Relaxed structures from a DFT study of Rh on C's site in SiC (P63mc)

They can include metastable forms and reference structures, such as a clean host or a free molecule. Learned potentials proposed many of the starting structures, and made any amorphous part.

A periodic cell (C47RhSi48, charge -1), relaxed in DD-RSH-CAM:
96
Lattice="0 0 10.0772 9.2335 5.3309 0 0 10.6619 0" pbc="T T T"
Si 0.011 5.341 0.003
Si 3.089 5.337 0.006
Si 4.63 8.002 0.002
Si 6.165 10.669 0.006
C 4.562 2.634 1.841
C 6.118 5.406 1.831
C 7.739 13.254 1.832
C 1.544 2.692 1.883
C 0.015 5.335 1.889
C 3.083 5.326 1.887
C 1.585 7.967 1.882
C 4.628 8.007 1.888
C 7.691 8.05 1.881
C 3.1 10.653 1.883
C 6.15 10.669 1.887
Rh 8.789 5.077 2.062
Si 3.061 1.768 2.499
Si 0.007 1.854 2.529
Si 4.632 4.398 2.524
Si 1.549 4.457 2.511
Si 0.028 7.113 2.505
Si 3.108 7.089 2.511
Si 6.174 7.129 2.505
Si 1.607 9.742 2.53
Si 4.633 9.776 2.511
Si 7.693 9.81 2.511
Si 6.125 12.473 2.524
Si 6.956 4.015 2.811
C 0.019 1.817 4.431
C 3.086 1.782 4.404
C 1.548 4.454 4.409
C 4.606 4.458 4.426
C 0.018 7.119 4.409
C 3.097 7.11 4.408
C 6.174 7.117 4.408
C 1.582 9.771 4.432
C 4.631 9.775 4.409
C 7.705 9.789 4.408
C 6.164 12.422 4.426
C 7.694 4.442 4.476
Si 0.028 0.016 4.999
Si 1.558 2.683 5.038
Si 4.631 2.673 5.032
Si 0.013 5.34 5.029
Si 3.078 5.344 5.042
Si 1.564 7.999 5.031
Si 4.631 8.002 5.029
Si 7.709 8.017 5.031
Si 3.103 10.67 5.038
Si 6.167 10.656 5.042
Si 6.143 5.352 5.07
Si 7.707 13.306 5.07
C 0.015 0.009 6.903
C 1.556 2.678 6.922
C 4.628 2.672 6.924
C 0.012 5.337 6.92
C 3.082 5.342 6.928
C 6.155 5.344 6.94
C 1.558 7.998 6.915
C 4.628 8.004 6.919
C 7.705 8.013 6.915
C 3.097 10.671 6.922
C 6.167 10.66 6.928
C 7.706 13.321 6.94
Si 1.558 0.9 7.541
Si 7.708 6.236 7.533
Si 0.021 8.888 7.533
Si 0.014 3.562 7.553
Si 3.091 3.567 7.556
Si 6.167 3.56 7.562
Si 1.548 6.226 7.56
Si 4.616 6.233 7.564
Si 3.092 8.893 7.553
Si 6.166 8.89 7.56
Si 7.706 11.543 7.564
Si 4.634 11.555 7.556
C 1.569 0.907 9.43
C 0.013 3.564 9.447
C 3.088 3.568 9.441
C 1.55 6.224 9.45
C 4.62 6.231 9.445
C 7.702 6.247 9.408
C 0.027 8.879 9.409
C 3.093 8.892 9.447
C 6.165 8.893 9.449
C 7.705 11.548 9.445
C 4.633 11.553 9.441
C 6.168 3.561 9.454
Si 0.021 0.013 9.996
Si 1.553 2.678 10.073
Si 4.612 2.663 10.065
Si 6.173 5.351 10.057
Si 1.554 7.999 10.073
Si 7.704 8.01 10.072
Si 3.094 10.668 10.073
Si 7.721 13.332 10.058

A periodic cell (C47RhSi48, net moment 1 μB), relaxed in DD-RSH-CAM:
96
Lattice="0 0 10.0772 9.2335 5.3309 0 0 10.6619 0" pbc="T T T"
Si 0.009 5.337 -0.001
C 1.561 2.7 1.879
C 4.601 2.655 1.87
C 0.005 5.337 1.888
C 3.062 5.338 1.879
C 6.094 5.372 1.852
C 1.57 7.97 1.88
C 4.626 7.997 1.887
C 7.687 8.035 1.879
C 6.152 10.643 1.879
C 3.118 10.663 1.879
C 7.7 13.251 1.853
Rh 8.857 5.113 2.03
Si 3.073 1.774 2.512
Si 0.021 1.885 2.54
Si 4.57 4.433 2.515
Si 1.54 4.462 2.514
Si 0.018 7.111 2.519
Si 3.098 7.096 2.514
Si 6.168 7.121 2.518
Si 1.643 9.736 2.541
Si 4.634 9.764 2.514
Si 7.695 9.796 2.515
Si 6.124 12.402 2.515
Si 7.052 14.732 2.772
C 0.017 1.814 4.433
C 3.085 1.781 4.409
C 1.548 4.454 4.409
C 4.612 4.451 4.414
C 0.013 7.118 4.414
C 3.094 7.108 4.408
C 6.171 7.113 4.414
C 1.58 9.768 4.434
C 4.632 9.774 4.409
C 7.703 9.786 4.408
C 6.161 12.43 4.414
C 7.679 4.433 4.475
Si 0.025 0.014 5.001
Si 1.558 2.684 5.042
Si 4.625 2.669 5.034
Si 0.01 5.337 5.034
Si 3.079 5.341 5.041
Si 1.561 7.996 5.037
Si 4.628 8.001 5.034
Si 7.706 8.014 5.037
Si 3.104 10.667 5.042
Si 6.166 10.656 5.041
Si 6.137 5.352 5.073
Si 7.704 13.299 5.073
C 0.011 0.005 6.903
C 1.555 2.678 6.922
C 4.628 2.671 6.923
C 0.01 5.335 6.922
C 3.084 5.338 6.927
C 6.153 5.34 6.939
C 1.556 7.996 6.919
C 4.626 8.001 6.921
C 7.703 8.01 6.918
C 3.098 10.668 6.922
C 6.165 10.662 6.927
C 7.702 13.319 6.94
Si 1.56 0.9 7.531
Si 7.702 6.234 7.531
Si 0.017 8.882 7.531
Si 0.012 3.56 7.553
Si 3.091 3.563 7.556
Si 1.546 6.223 7.557
Si 4.616 6.231 7.563
Si 3.09 8.891 7.554
Si 6.164 8.888 7.557
Si 7.705 11.542 7.563
Si 4.632 11.556 7.556
Si 6.164 14.22 7.559
C 1.575 0.909 9.419
C 0.012 3.561 9.448
C 3.091 3.565 9.446
C 1.547 6.223 9.447
C 4.62 6.228 9.449
C 7.693 6.241 9.413
C 0.018 8.872 9.413
C 3.09 8.89 9.448
C 6.163 8.889 9.447
C 7.704 11.548 9.449
C 4.633 11.555 9.446
C 6.166 3.559 9.452
Si 0.028 0.016 9.952
Si 1.552 2.677 10.068
Si 4.62 2.666 10.068
Si 3.083 5.338 10.071
Si 6.165 5.34 10.054
Si 1.552 7.998 10.069
Si 4.627 8.001 10.076
Si 7.703 8.006 10.068
Si 3.094 10.667 10.068
Si 6.164 10.662 10.071
Si 7.708 13.33 10.055
